Relaxed structures from a DFT study of Ir(PF3)3 adsorbed on Si-terminated IrSi(011) (axes b < a < c)

They can include metastable forms and reference structures, such as a clean host or a free molecule. Learned potentials proposed many of the starting structures, and made any amorphous part.

A slab (F9Ir49P3Si48), relaxed in rev-vdW-DF2 with the first 48 atoms held:
109
Lattice="13.176 0 0 -5.5698 11.9409 0 0 0 25" pbc="T T F"
Si 6.923 2.416 6
Si -0.296 2.818 6
Si 2.237 5.401 6
Si 8.194 5.803 6
Si -2.449 8.386 6
Si 3.507 8.788 6
Si 6.04 11.371 6
Si -1.179 11.774 6
Ir 0.398 0.6 6.788
Ir 4.62 2.107 6.788
Ir 8.888 3.585 6.788
Ir -0.066 5.092 6.788
Ir 4.201 6.571 6.788
Ir 8.423 8.078 6.788
Ir -0.485 9.556 6.788
Ir 3.737 11.063 6.788
Ir 6.696 0.194 7.05
Ir 10.963 1.672 7.05
Ir 2.009 3.179 7.05
Ir 6.277 4.657 7.05
Ir -2.677 6.164 7.05
Ir 1.59 7.643 7.05
Ir 5.812 9.15 7.05
Ir -3.096 10.628 7.05
Si 2.703 0.961 7.837
Si 8.66 1.364 7.837
Si 11.193 3.947 7.837
Si 3.973 4.349 7.837
Si 6.506 6.932 7.837
Si -0.713 7.334 7.837
Si 1.82 9.917 7.837
Si 7.777 10.319 7.837
Si 12.434 0.724 8.916
Si 5.215 1.126 8.916
Si 7.747 3.709 8.916
Si 0.528 4.111 8.916
Si 3.061 6.694 8.916
Si 9.018 7.096 8.916
Si -1.625 9.68 8.916
Si 4.331 10.082 8.916
Ir 10.131 0.415 9.704
Ir 1.222 1.894 9.704
Ir 5.444 3.401 9.704
Ir 9.712 4.879 9.704
Ir 0.758 6.386 9.704
Ir 5.025 7.864 9.704
Ir -3.929 9.371 9.704
Ir 0.339 10.849 9.704
Ir 7.522 1.503 9.911
Ir -1.376 2.974 9.91
Ir 2.844 4.498 9.92
Ir 7.12 5.962 9.925
Ir -1.851 7.474 9.905
Ir 2.426 8.942 9.909
Ir 6.638 10.46 9.908
Ir -2.261 11.934 9.915
Si 3.502 2.272 10.745
Si 9.506 2.647 10.738
Si -1.174 5.255 10.733
Si 4.824 5.656 10.716
Si 7.3 8.257 10.72
Si 0.127 8.623 10.742
Si 2.631 11.223 10.733
Si -4.554 11.605 10.746
Si 0.102 2.125 11.883
Si 6.12 2.485 11.89
Si 8.595 5.101 11.863
Si 1.43 5.468 11.879
Si 3.905 8.069 11.89
Si -3.235 8.469 11.88
Si -0.788 11.087 11.883
Si 5.248 11.433 11.881
Ir 6.289 4.824 12.532
Ir 6.842 0.269 12.57
Ir 10.971 1.832 12.583
Ir 2.143 3.248 12.585
Ir -2.533 6.245 12.563
Ir 1.587 7.814 12.576
Ir 5.948 9.215 12.582
Ir -3.088 10.8 12.601
Ir 7.989 7.296 12.738
Ir 4.19 1.338 12.8
Ir 8.37 2.861 12.795
Ir -0.503 4.319 12.794
Ir 3.658 5.805 12.754
Ir -1.01 8.846 12.806
Ir 3.306 10.279 12.79
Ir 7.478 11.82 12.799
Si 9.093 0.62 13.409
Si 1.843 1.046 13.419
Si 10.343 4.029 13.409
Si -0.289 6.604 13.413
Si 8.201 9.571 13.402
Si 0.973 10.003 13.415
Si 4.378 3.61 13.469
Si 5.658 7.003 13.468
Ir 5.186 5.224 15.207
F 8.388 6.024 15.737
F 6.233 2.142 15.95
F 1.998 5.618 16.041
F 3.156 7.715 16.008
P 3.455 6.186 16.209
P 5.215 3.283 16.31
P 6.909 6.185 16.251
F 3.909 2.417 16.476
F 6.92 7.74 16.507
F 7.156 5.731 17.737
F 5.564 3.397 17.842
F 3.49 6.185 17.789

A slab (F9Ir49P3Si48), relaxed in rev-vdW-DF2 with the first 48 atoms held:
109
Lattice="13.176 0 0 -5.5698 11.9409 0 0 0 25" pbc="T T F"
Si 6.923 2.416 6
Si -0.296 2.818 6
Si 2.237 5.401 6
Si 8.194 5.803 6
Si -2.449 8.386 6
Si 3.507 8.788 6
Si 6.04 11.371 6
Si -1.179 11.774 6
Ir 0.398 0.6 6.788
Ir 4.62 2.107 6.788
Ir 8.888 3.585 6.788
Ir -0.066 5.092 6.788
Ir 4.201 6.571 6.788
Ir 8.423 8.078 6.788
Ir -0.485 9.556 6.788
Ir 3.737 11.063 6.788
Ir 6.696 0.194 7.05
Ir 10.963 1.672 7.05
Ir 2.009 3.179 7.05
Ir 6.277 4.657 7.05
Ir -2.677 6.164 7.05
Ir 1.59 7.643 7.05
Ir 5.812 9.15 7.05
Ir -3.096 10.628 7.05
Si 2.703 0.961 7.837
Si 8.66 1.364 7.837
Si 11.193 3.947 7.837
Si 3.973 4.349 7.837
Si 6.506 6.932 7.837
Si -0.713 7.334 7.837
Si 1.82 9.917 7.837
Si 7.777 10.319 7.837
Si 12.434 0.724 8.916
Si 5.215 1.126 8.916
Si 7.747 3.709 8.916
Si 0.528 4.111 8.916
Si 3.061 6.694 8.916
Si 9.018 7.096 8.916
Si -1.625 9.68 8.916
Si 4.331 10.082 8.916
Ir 10.131 0.415 9.704
Ir 1.222 1.894 9.704
Ir 5.444 3.401 9.704
Ir 9.712 4.879 9.704
Ir 0.758 6.386 9.704
Ir 5.025 7.864 9.704
Ir -3.929 9.371 9.704
Ir 0.339 10.849 9.704
Ir 7.526 1.504 9.915
Ir -1.371 2.986 9.92
Ir 2.834 4.485 9.909
Ir 7.113 5.96 9.911
Ir -1.851 7.48 9.925
Ir 2.429 8.945 9.908
Ir 6.638 10.458 9.91
Ir -2.259 11.93 9.905
Si 3.516 2.267 10.742
Si 9.51 2.642 10.746
Si -1.158 5.27 10.716
Si 4.814 5.636 10.734
Si 7.312 8.241 10.738
Si 0.152 8.613 10.72
Si 2.628 11.227 10.746
Si -4.555 11.606 10.734
Si 0.106 2.115 11.879
Si 6.136 2.481 11.883
Si 8.597 5.105 11.891
Si 1.418 5.458 11.89
Si 3.899 8.097 11.882
Si -3.255 8.454 11.863
Si -0.771 11.097 11.88
Si 5.245 11.44 11.883
Ir -2.531 6.247 12.532
Ir 6.849 0.275 12.601
Ir 10.97 1.823 12.587
Ir 2.166 3.25 12.577
Ir 6.284 4.822 12.571
Ir 1.592 7.794 12.582
Ir 5.954 9.226 12.584
Ir -3.084 10.794 12.565
Ir -1.009 8.832 12.738
Ir 4.2 1.332 12.806
Ir 8.373 2.871 12.8
Ir -0.53 4.278 12.755
Ir 3.674 5.85 12.79
Ir 7.986 7.304 12.796
Ir 3.307 10.282 12.8
Ir 7.488 11.819 12.795
Si 9.101 0.621 13.42
Si 1.863 1.038 13.413
Si 4.41 3.619 13.415
Si 5.65 7.011 13.409
Si 8.211 9.585 13.41
Si 0.963 9.986 13.403
Si 10.353 4.002 13.47
Si -0.289 6.596 13.469
Ir -1.704 5.419 15.208
F -2.37 8.646 15.756
F 8.235 5.073 15.945
F 0.002 2.699 16.045
F 1.411 4.636 16.014
P -0.102 4.259 16.214
P 9.697 4.628 16.31
P -1.565 7.387 16.252
F 9.46 3.08 16.477
F -0.167 8.077 16.48
F -2.049 7.408 17.75
F -0.12 4.291 17.793
F 9.651 4.995 17.84

A slab (F9Ir49P3Si48), relaxed in rev-vdW-DF2 with the first 48 atoms held:
109
Lattice="13.176 0 0 -5.5698 11.9409 0 0 0 25" pbc="T T F"
Si 6.923 2.416 6
Si -0.296 2.818 6
Si 2.237 5.401 6
Si 8.194 5.803 6
Si -2.449 8.386 6
Si 3.507 8.788 6
Si 6.04 11.371 6
Si -1.179 11.774 6
Ir 0.398 0.6 6.788
Ir 4.62 2.107 6.788
Ir 8.888 3.585 6.788
Ir -0.066 5.092 6.788
Ir 4.201 6.571 6.788
Ir 8.423 8.078 6.788
Ir -0.485 9.556 6.788
Ir 3.737 11.063 6.788
Ir 6.696 0.194 7.05
Ir 10.963 1.672 7.05
Ir 2.009 3.179 7.05
Ir 6.277 4.657 7.05
Ir -2.677 6.164 7.05
Ir 1.59 7.643 7.05
Ir 5.812 9.15 7.05
Ir -3.096 10.628 7.05
Si 2.703 0.961 7.837
Si 8.66 1.364 7.837
Si 11.193 3.947 7.837
Si 3.973 4.349 7.837
Si 6.506 6.932 7.837
Si -0.713 7.334 7.837
Si 1.82 9.917 7.837
Si 7.777 10.319 7.837
Si 12.434 0.724 8.916
Si 5.215 1.126 8.916
Si 7.747 3.709 8.916
Si 0.528 4.111 8.916
Si 3.061 6.694 8.916
Si 9.018 7.096 8.916
Si -1.625 9.68 8.916
Si 4.331 10.082 8.916
Ir 10.131 0.415 9.704
Ir 1.222 1.894 9.704
Ir 5.444 3.401 9.704
Ir 9.712 4.879 9.704
Ir 0.758 6.386 9.704
Ir 5.025 7.864 9.704
Ir -3.929 9.371 9.704
Ir 0.339 10.849 9.704
Ir 7.522 1.504 9.912
Ir -1.377 2.975 9.907
Ir 2.841 4.49 9.914
Ir 7.125 5.978 9.936
Ir -1.852 7.471 9.909
Ir 2.43 8.944 9.91
Ir 6.638 10.468 9.935
Ir -2.257 11.932 9.909
Si 3.513 2.272 10.745
Si 9.507 2.645 10.739
Si -1.168 5.251 10.742
Si 7.315 8.27 10.716
Si 0.131 8.621 10.733
Si 2.625 11.228 10.734
Si -4.533 11.602 10.722
Si 4.823 5.63 10.753
Si 0.11 2.142 11.882
Si 6.128 2.484 11.887
Si 8.594 5.079 11.876
Si 1.449 5.468 11.882
Si 3.926 8.093 11.896
Si -3.262 8.438 11.884
Si -0.786 11.081 11.88
Si 5.238 11.44 11.872
Ir 6.836 0.268 12.584
Ir 10.977 1.837 12.578
Ir 2.164 3.261 12.593
Ir 6.275 4.803 12.59
Ir -2.522 6.23 12.57
Ir 1.601 7.809 12.57
Ir 5.973 9.243 12.584
Ir -3.092 10.777 12.579
Ir 7.958 7.241 12.718
Ir 7.485 11.824 12.744
Ir 4.188 1.323 12.8
Ir 8.371 2.858 12.8
Ir -0.486 4.319 12.806
Ir 3.683 5.86 12.805
Ir -1.011 8.833 12.789
Ir 3.298 10.287 12.786
Si 9.093 0.625 13.41
Si 1.846 1.035 13.404
Si 4.409 3.607 13.42
Si 10.352 4.023 13.419
Si -0.277 6.604 13.411
Si 8.204 9.578 13.428
Si 0.962 9.996 13.407
Si 5.655 6.988 13.499
Ir 6.92 8.277 15.211
F 3.741 8.962 15.846
F 7.994 5.201 15.899
F -3.094 8.91 16.123
F 5.114 10.91 16.064
P 5.232 9.343 16.165
P 6.986 6.337 16.299
P 8.573 9.292 16.34
F -4.474 10.861 16.401
F 5.686 5.462 16.451
F 5.145 9.233 17.737
F 7.357 6.42 17.826
F 8.524 9.049 17.897

A slab (F9Ir49P3Si48), relaxed in rev-vdW-DF2 with the first 48 atoms held:
109
Lattice="13.176 0 0 -5.5698 11.9409 0 0 0 25" pbc="T T F"
Si 6.923 2.416 6
Si -0.296 2.818 6
Si 2.237 5.401 6
Si 8.194 5.803 6
Si -2.449 8.386 6
Si 3.507 8.788 6
Si 6.04 11.371 6
Si -1.179 11.774 6
Ir 0.398 0.6 6.788
Ir 4.62 2.107 6.788
Ir 8.888 3.585 6.788
Ir -0.066 5.092 6.788
Ir 4.201 6.571 6.788
Ir 8.423 8.078 6.788
Ir -0.485 9.556 6.788
Ir 3.737 11.063 6.788
Ir 6.696 0.194 7.05
Ir 10.963 1.672 7.05
Ir 2.009 3.179 7.05
Ir 6.277 4.657 7.05
Ir -2.677 6.164 7.05
Ir 1.59 7.643 7.05
Ir 5.812 9.15 7.05
Ir -3.096 10.628 7.05
Si 2.703 0.961 7.837
Si 8.66 1.364 7.837
Si 11.193 3.947 7.837
Si 3.973 4.349 7.837
Si 6.506 6.932 7.837
Si -0.713 7.334 7.837
Si 1.82 9.917 7.837
Si 7.777 10.319 7.837
Si 12.434 0.724 8.916
Si 5.215 1.126 8.916
Si 7.747 3.709 8.916
Si 0.528 4.111 8.916
Si 3.061 6.694 8.916
Si 9.018 7.096 8.916
Si -1.625 9.68 8.916
Si 4.331 10.082 8.916
Ir 10.131 0.415 9.704
Ir 1.222 1.894 9.704
Ir 5.444 3.401 9.704
Ir 9.712 4.879 9.704
Ir 0.758 6.386 9.704
Ir 5.025 7.864 9.704
Ir -3.929 9.371 9.704
Ir 0.339 10.849 9.704
Ir 7.522 1.504 9.912
Ir -1.377 2.974 9.907
Ir 2.841 4.49 9.914
Ir 7.126 5.978 9.937
Ir -1.852 7.471 9.909
Ir 2.43 8.944 9.909
Ir 6.638 10.469 9.936
Ir -2.257 11.932 9.909
Si 3.513 2.272 10.745
Si 9.507 2.645 10.739
Si -1.168 5.251 10.741
Si 7.314 8.271 10.716
Si 0.131 8.621 10.733
Si 2.625 11.228 10.735
Si -4.532 11.602 10.722
Si 4.823 5.63 10.752
Si 0.11 2.142 11.881
Si 6.127 2.484 11.887
Si 8.593 5.077 11.875
Si 1.449 5.467 11.882
Si 3.926 8.094 11.895
Si -3.263 8.438 11.884
Si -0.786 11.081 11.88
Si 5.238 11.44 11.873
Ir 6.836 0.268 12.585
Ir 10.977 1.838 12.578
Ir 2.163 3.262 12.593
Ir 6.274 4.803 12.589
Ir -2.522 6.229 12.569
Ir 1.602 7.809 12.57
Ir 5.974 9.242 12.585
Ir -3.092 10.777 12.579
Ir 7.958 7.238 12.715
Ir 7.485 11.824 12.744
Ir 4.187 1.323 12.8
Ir 8.371 2.858 12.8
Ir -0.486 4.318 12.806
Ir 3.683 5.861 12.805
Ir -1.012 8.833 12.788
Ir 3.299 10.288 12.787
Si 9.093 0.626 13.409
Si 1.846 1.036 13.405
Si 4.408 3.607 13.42
Si 10.352 4.023 13.421
Si -0.277 6.604 13.41
Si 8.204 9.58 13.428
Si 0.962 9.995 13.408
Si 5.656 6.991 13.496
Ir 6.938 8.273 15.21
F 7.83 5.148 15.933
F 3.802 9.084 15.887
F -3.031 8.768 16.045
F 5.238 10.996 16.009
P 5.311 9.43 16.163
P 6.88 6.339 16.313
P 8.656 9.19 16.322
F -4.336 10.752 16.423
F 5.533 5.537 16.461
F 5.253 9.377 17.739
F 7.239 6.417 17.844
F 8.65 8.903 17.872
